Relaxed point defects in Ti6CO2 (P-31m)

Each is one defect in a periodic cell, named by the atoms that it adds and removes. Nearby atoms may have rearranged, and its site needn't be the most stable one. Unless it was free, the lattice is the bulk crystal's, which may come from another functional.

One interstitial B atom (BC8O16Ti48), relaxed in r2SCAN with the lattice free:
73
Lattice="0 0 -9.5779 -5.1945 -8.9972 0 -5.1945 8.9972 0" pbc="T T T"
Ti -6.079 -7.463 -8.408
Ti -6.05 -4.498 -8.409
Ti -8.635 -3.036 -8.406
Ti -3.466 -2.993 -8.409
Ti -6.061 -1.508 -8.409
Ti -8.614 -0.001 -8.408
Ti -3.503 -0.001 -8.406
Ti -6.061 1.507 -8.409
Ti -8.635 3.035 -8.406
Ti -3.466 2.992 -8.409
Ti -6.05 4.497 -8.409
Ti -6.079 7.461 -8.408
O -5.193 -5.994 -7.19
O -5.193 -3 -7.19
O -7.786 -1.503 -7.19
O -2.599 -1.503 -7.19
B -10.387 -0.001 -7.19
O -7.786 1.501 -7.19
O -2.599 1.501 -7.19
O -5.193 2.998 -7.19
O -5.193 5.993 -7.19
Ti -6.945 -5.962 -5.973
Ti -4.335 -4.498 -5.97
Ti -6.919 -2.993 -5.97
Ti -9.501 -1.536 -5.972
Ti -4.324 -1.508 -5.97
Ti -6.882 -0.001 -5.973
Ti -1.771 -0.001 -5.972
Ti -9.501 1.535 -5.972
Ti -4.324 1.507 -5.97
Ti -6.919 2.992 -5.97
Ti -4.335 4.497 -5.97
Ti -6.945 5.961 -5.973
C -7.797 -4.486 -4.794
C -10.387 -0.001 -4.756
C -5.178 -0.001 -4.794
C -7.797 4.485 -4.794
Ti -6.061 -7.494 -3.607
Ti -6.052 -4.498 -3.62
Ti -8.649 -3.012 -3.591
Ti -3.466 -2.995 -3.62
Ti -6.06 -1.507 -3.62
Ti -8.65 -0.001 -3.607
Ti -3.475 -0.001 -3.591
Ti -6.06 1.505 -3.62
Ti -8.649 3.01 -3.591
Ti -3.466 2.993 -3.62
Ti -6.052 4.496 -3.62
Ti -6.061 7.492 -3.607
O -5.193 -5.994 -2.401
O -5.193 -3 -2.401
O -7.785 -1.503 -2.401
O -2.6 -1.503 -2.401
O -7.785 1.501 -2.401
O -2.6 1.501 -2.401
O -5.193 2.998 -2.401
O -5.193 5.992 -2.401
Ti -6.931 -5.987 -1.21
Ti -4.334 -4.498 -1.182
Ti -6.919 -2.995 -1.182
Ti -9.519 -1.505 -1.194
Ti -4.325 -1.507 -1.182
Ti -6.91 -0.001 -1.21
Ti -1.735 -0.001 -1.194
Ti -9.519 1.504 -1.194
Ti -4.325 1.505 -1.182
Ti -6.919 2.993 -1.182
Ti -4.334 4.496 -1.182
Ti -6.931 5.985 -1.21
C -7.782 -4.512 -0.007
C -10.387 -0.001 -0.046
C -5.208 -0.001 -0.007
C -7.782 4.511 -0.007
